Relaxed structures: P63/mmc LaSeF(0001) on P63/mmc WS2(0001)

4 cells of LaSeF(0001) on 7 of WS2(0001), with [1-210] along [5-4-10]; the film is strained by −0.4% and −0.4% in the plane and +0.3% along its normal. The learned potential PET-MAD placed the film on the substrate, for up to three pairs of terminations. DFT then relaxed up to 6 Å on each side of the interface, with the rest of the substrate held and the rest of the film rigid, and the same atoms of each slab alone.

The interface (20 F, 20 La, 56 S, 20 Se and 28 W atoms), relaxed in r2SCAN+rVV10:
144
Lattice="-1.5837 8.2292 0 -6.3348 -5.4861 0 0 0 60.48" pbc="T T F"
S -6.334 -1.83 7.382
S -3.166 -1.83 7.382
S -4.75 0.913 7.382
S -1.583 0.913 7.382
S -6.334 3.656 7.382
S -3.166 3.656 7.382
S -1.583 6.4 7.382
W -6.335 -3.659 8.944
W -4.752 -0.916 8.944
W -1.584 -0.916 8.944
W -6.335 1.827 8.944
W -3.168 1.827 8.944
W -4.752 4.57 8.944
W -1.584 4.57 8.944
S -6.335 -1.829 10.506
S -3.167 -1.829 10.506
S -4.751 0.914 10.506
S -1.584 0.914 10.506
S -6.335 3.657 10.506
S -3.167 3.657 10.506
S -1.584 6.4 10.506
S -6.335 -3.657 13.559
S -4.751 -0.914 13.559
S -1.584 -0.914 13.559
S -6.335 1.829 13.559
S -3.167 1.829 13.559
S -4.751 4.572 13.559
S -1.584 4.572 13.559
W -6.335 -1.829 15.12
W -3.167 -1.829 15.12
W -4.751 0.914 15.12
W -1.584 0.914 15.12
W -6.335 3.657 15.12
W -3.167 3.657 15.12
W -1.584 6.401 15.12
S -6.335 -3.657 16.682
S -4.751 -0.914 16.682
S -1.584 -0.914 16.682
S -6.335 1.829 16.682
S -3.167 1.829 16.682
S -4.751 4.572 16.682
S -1.584 4.572 16.682
S -6.335 -1.829 19.768
S -3.167 -1.829 19.768
S -4.751 0.914 19.768
S -1.584 0.914 19.768
S -6.335 3.657 19.768
S -3.167 3.657 19.768
S -1.584 6.401 19.768
W -6.335 -3.657 21.33
W -4.751 -0.914 21.33
W -1.584 -0.914 21.33
W -6.335 1.829 21.33
W -3.167 1.829 21.33
W -4.751 4.572 21.33
W -1.584 4.572 21.33
S -6.335 -1.829 22.892
S -3.167 -1.829 22.892
S -4.751 0.914 22.892
S -1.584 0.914 22.892
S -6.335 3.657 22.892
S -3.167 3.657 22.892
S -1.584 6.401 22.892
S -6.277 -3.638 25.949
S -4.702 -0.899 25.939
S -3.108 1.855 25.936
S -4.705 4.591 25.944
S -1.528 4.604 25.946
S -1.531 -0.9 25.95
S -6.284 1.848 25.953
W -6.285 -1.807 27.508
W -3.124 -1.811 27.507
W -4.686 0.928 27.499
W -1.528 0.935 27.503
W -6.278 3.677 27.515
W -3.111 3.687 27.499
W -1.532 6.42 27.523
S -3.103 1.869 29.047
S -6.284 -3.634 29.076
S -4.705 -0.896 29.07
S -1.552 -0.895 29.068
S -6.252 1.837 29.062
S -4.695 4.591 29.079
S -1.532 4.592 29.082
F -7.792 2.283 31.416
F -3.897 0.725 31.485
La -1.709 0.633 32.427
La -5.67 1.97 32.442
Se -5.579 -4.185 34.001
Se -3.202 2.686 33.973
Se -2.405 -1.466 34.076
Se -6.391 -0.128 34.073
F -4.784 -1.924 36.095
La -3.995 0.361 36.101
F -1.611 0.866 36.07
F -5.562 2.228 36.056
La -0.817 3.133 36.1
La -4.778 4.505 36.092
F -2.415 4.93 36.097
La -1.622 7.221 36.101
Se -5.573 -4.193 38.155
Se -2.406 -1.45 38.155
Se -6.365 -0.078 38.155
Se -3.197 2.665 38.155
La -4.781 -1.907 40.208
F -3.989 0.379 40.208
La -1.614 0.836 40.208
La -5.573 2.208 40.208
F -0.822 3.122 40.208
F -4.781 4.494 40.208
La -2.406 4.951 40.208
F -1.614 7.237 40.208
Se -5.573 -4.193 42.262
Se -2.406 -1.45 42.262
Se -6.365 -0.078 42.262
Se -3.197 2.665 42.262
F -4.781 -1.907 44.316
La -3.989 0.379 44.316
F -1.614 0.836 44.316
F -5.573 2.208 44.316
La -0.822 3.122 44.316
La -4.781 4.494 44.316
F -2.406 4.951 44.316
La -1.614 7.237 44.316
Se -5.573 -4.193 46.369
Se -2.406 -1.45 46.369
Se -6.365 -0.078 46.369
Se -3.197 2.665 46.369
La -4.783 -1.917 48.44
F -3.999 0.351 48.405
La -1.609 0.845 48.423
La -5.569 2.217 48.423
F -0.813 3.142 48.439
F -4.772 4.513 48.439
La -2.408 4.941 48.44
F -1.623 7.209 48.405
Se -5.57 -4.189 50.448
Se -3.194 2.668 50.448
Se -2.397 -1.417 50.513
Se -6.356 -0.045 50.513
La -3.91 0.609 52.115
La -1.535 7.467 52.115
F -1.827 0.221 53.228
F -5.787 1.593 53.228

The strained slab of P63/mmc LaSeF(0001) alone (20 F, 20 La and 20 Se atoms), relaxed in r2SCAN+rVV10:
60
Lattice="-1.5837 8.2292 0 -6.3348 -5.4861 0 0 0 35.84" pbc="T T F"
F -3.696 1.102 6.917
F -7.655 2.472 6.918
La -1.626 0.676 8.059
La -5.585 2.048 8.06
Se -5.52 -4.163 9.662
Se -2.348 -1.405 9.725
Se -6.308 -0.034 9.725
Se -3.144 2.694 9.662
F -4.728 -1.876 11.749
F -2.353 4.982 11.749
La -3.934 0.418 11.77
F -1.544 0.916 11.755
F -5.503 2.287 11.755
La -0.758 3.186 11.766
La -4.717 4.557 11.766
La -1.558 7.276 11.77
Se -5.511 -4.136 13.818
Se -2.344 -1.393 13.818
Se -6.303 -0.022 13.818
Se -3.136 2.721 13.818
La -4.72 -1.851 15.871
F -3.928 0.435 15.871
La -1.552 0.892 15.871
La -5.511 2.264 15.871
F -0.76 3.178 15.871
F -4.72 4.55 15.871
La -2.344 5.007 15.871
F -1.552 7.293 15.871
Se -5.511 -4.136 17.925
Se -2.344 -1.393 17.925
Se -6.303 -0.022 17.925
Se -3.136 2.721 17.925
F -4.72 -1.851 19.978
La -3.928 0.435 19.978
F -1.552 0.892 19.978
F -5.511 2.264 19.978
La -0.76 3.178 19.978
La -4.72 4.55 19.978
F -2.344 5.007 19.978
La -1.552 7.293 19.978
Se -5.511 -4.136 22.032
Se -2.344 -1.393 22.032
Se -6.303 -0.022 22.032
Se -3.136 2.721 22.032
La -4.721 -1.861 24.103
F -3.937 0.408 24.068
La -1.548 0.901 24.086
La -5.507 2.273 24.086
F -0.752 3.198 24.102
F -4.711 4.569 24.102
La -2.346 4.997 24.103
F -1.561 7.265 24.068
Se -5.508 -4.133 26.111
Se -3.132 2.725 26.111
Se -2.335 -1.36 26.175
Se -6.294 0.011 26.175
La -3.849 0.665 27.778
La -1.473 7.523 27.778
F -1.766 0.278 28.891
F -5.725 1.649 28.891

The interface (20 F, 20 La, 56 S, 20 Se and 28 W atoms), relaxed in r2SCAN+rVV10:
144
Lattice="-1.5837 8.2292 0 -6.3348 -5.4861 0 0 0 60.48" pbc="T T F"
S -6.334 -1.83 7.873
S -3.166 -1.83 7.873
S -4.75 0.913 7.873
S -1.583 0.913 7.873
S -6.334 3.656 7.873
S -3.166 3.656 7.873
S -1.583 6.4 7.873
W -6.335 -3.659 9.435
W -4.752 -0.916 9.435
W -1.584 -0.916 9.435
W -6.335 1.827 9.435
W -3.168 1.827 9.435
W -4.752 4.57 9.435
W -1.584 4.57 9.435
S -6.335 -1.829 10.997
S -3.167 -1.829 10.997
S -4.751 0.914 10.997
S -1.584 0.914 10.997
S -6.335 3.657 10.997
S -3.167 3.657 10.997
S -1.584 6.4 10.997
S -6.335 -3.657 14.05
S -4.751 -0.914 14.05
S -1.584 -0.914 14.05
S -6.335 1.829 14.05
S -3.167 1.829 14.05
S -4.751 4.572 14.05
S -1.584 4.572 14.05
W -6.335 -1.829 15.612
W -3.167 -1.829 15.612
W -4.751 0.914 15.612
W -1.584 0.914 15.612
W -6.335 3.657 15.612
W -3.167 3.657 15.612
W -1.584 6.401 15.612
S -6.335 -3.657 17.173
S -4.751 -0.914 17.173
S -1.584 -0.914 17.173
S -6.335 1.829 17.173
S -3.167 1.829 17.173
S -4.751 4.572 17.173
S -1.584 4.572 17.173
S -6.335 -1.829 20.259
S -3.167 -1.829 20.259
S -4.751 0.914 20.259
S -1.584 0.914 20.259
S -6.335 3.657 20.259
S -3.167 3.657 20.259
S -1.584 6.401 20.259
W -6.335 -3.657 21.821
W -4.751 -0.914 21.821
W -1.584 -0.914 21.821
W -6.335 1.829 21.821
W -3.167 1.829 21.821
W -4.751 4.572 21.821
W -1.584 4.572 21.821
S -6.335 -1.829 23.383
S -3.167 -1.829 23.383
S -4.751 0.914 23.383
S -1.584 0.914 23.383
S -6.335 3.657 23.383
S -3.167 3.657 23.383
S -1.584 6.401 23.383
S -6.321 -3.658 26.458
S -4.735 -0.915 26.461
S -1.575 -0.916 26.462
S -6.321 1.835 26.461
S -3.156 1.829 26.456
S -4.738 4.573 26.461
S -1.568 4.575 26.454
W -6.321 -1.829 28.021
W -3.155 -1.831 28.029
W -4.738 0.915 28.02
W -1.573 0.915 28.019
W -6.321 3.66 28.028
W -3.151 3.657 28.019
W -1.57 6.403 28.019
S -6.331 -3.657 29.581
S -4.74 -0.911 29.59
S -1.57 -0.912 29.592
S -6.321 1.83 29.592
S -3.156 1.826 29.583
S -4.727 4.567 29.585
S -1.565 4.58 29.572
Se -4.767 -3.33 32.656
Se -2.404 3.505 32.667
F -3.837 -0.642 33.929
F -1.458 6.215 33.92
La -6.345 -1.479 34.274
La -3.965 5.38 34.275
F -0.805 1.708 34.552
La -7.067 2.834 34.639
F -4.766 3.081 34.555
La -3.11 1.457 34.654
Se -4.7 -3.135 36.539
Se -1.582 -0.549 36.496
Se -5.549 0.824 36.496
Se -2.323 3.723 36.542
F -6.307 -1.377 38.58
La -3.932 -0.92 38.58
F -3.14 1.366 38.58
La -0.764 1.823 38.58
F -7.099 2.737 38.58
La -4.724 3.195 38.58
F -3.932 5.48 38.58
La -1.556 5.938 38.58
Se -4.724 -3.206 40.634
Se -1.556 -0.463 40.634
Se -5.516 0.909 40.634
Se -2.348 3.652 40.634
La -6.307 -1.377 42.687
F -3.932 -0.92 42.687
La -3.14 1.366 42.687
F -0.764 1.823 42.687
La -7.099 2.737 42.687
F -4.724 3.195 42.687
La -3.932 5.48 42.687
F -1.556 5.938 42.687
Se -4.724 -3.206 44.741
Se -1.556 -0.463 44.741
Se -5.516 0.909 44.741
Se -2.348 3.652 44.741
F -6.307 -1.377 46.794
La -3.932 -0.92 46.794
F -3.14 1.366 46.794
La -0.764 1.823 46.794
F -7.099 2.737 46.794
La -4.724 3.195 46.794
F -3.932 5.48 46.794
La -1.556 5.938 46.794
Se -1.529 -0.387 48.829
Se -5.488 0.985 48.829
Se -4.752 -3.285 48.868
Se -2.377 3.572 48.868
La -6.269 -1.275 50.694
La -3.893 5.582 50.694
F -3.964 -1.025 50.805
F -1.589 5.833 50.805
La -3.169 1.262 51.163
La -7.128 2.633 51.163
F -0.663 2.113 51.465
F -4.623 3.485 51.465
Se -1.607 -0.626 52.743
Se -5.566 0.746 52.743

The strained slab of P63/mmc LaSeF(0001) alone (20 F, 20 La and 20 Se atoms), relaxed in r2SCAN+rVV10:
60
Lattice="-1.5837 8.2292 0 -6.3348 -5.4861 0 0 0 33.6" pbc="T T F"
Se -4.742 -3.32 6.744
Se -2.367 3.537 6.744
F -3.817 -0.616 8.038
F -1.435 6.239 8.038
La -6.318 -1.468 8.38
La -3.943 5.389 8.38
F -0.778 1.726 8.662
F -4.738 3.098 8.665
La -3.081 1.481 8.761
La -7.04 2.852 8.76
Se -4.672 -3.113 10.648
Se -1.561 -0.53 10.606
Se -5.519 0.842 10.608
Se -2.296 3.744 10.648
F -6.28 -1.356 12.694
La -3.905 -0.899 12.694
F -3.113 1.387 12.694
La -0.737 1.844 12.694
F -7.072 2.759 12.694
La -4.696 3.216 12.694
F -3.905 5.502 12.694
La -1.529 5.959 12.694
Se -4.696 -3.185 14.747
Se -1.529 -0.442 14.747
Se -5.488 0.93 14.747
Se -2.321 3.673 14.747
La -6.28 -1.356 16.801
F -3.905 -0.899 16.801
La -3.113 1.387 16.801
F -0.737 1.844 16.801
La -7.072 2.759 16.801
F -4.696 3.216 16.801
La -3.905 5.502 16.801
F -1.529 5.959 16.801
Se -4.696 -3.185 18.854
Se -1.529 -0.442 18.854
Se -5.488 0.93 18.854
Se -2.321 3.673 18.854
F -6.28 -1.356 20.908
La -3.905 -0.899 20.908
F -3.113 1.387 20.908
La -0.737 1.844 20.908
F -7.072 2.759 20.908
La -4.696 3.216 20.908
F -3.905 5.502 20.908
La -1.529 5.959 20.908
Se -1.502 -0.365 22.942
Se -5.461 1.006 22.942
Se -4.725 -3.264 22.982
Se -2.349 3.594 22.982
La -6.241 -1.254 24.808
La -3.866 5.604 24.808
F -3.937 -1.004 24.919
F -1.561 5.854 24.919
La -3.141 1.283 25.276
La -7.101 2.655 25.276
F -0.636 2.134 25.578
F -4.595 3.506 25.578
Se -1.579 -0.605 26.857
Se -5.539 0.767 26.857
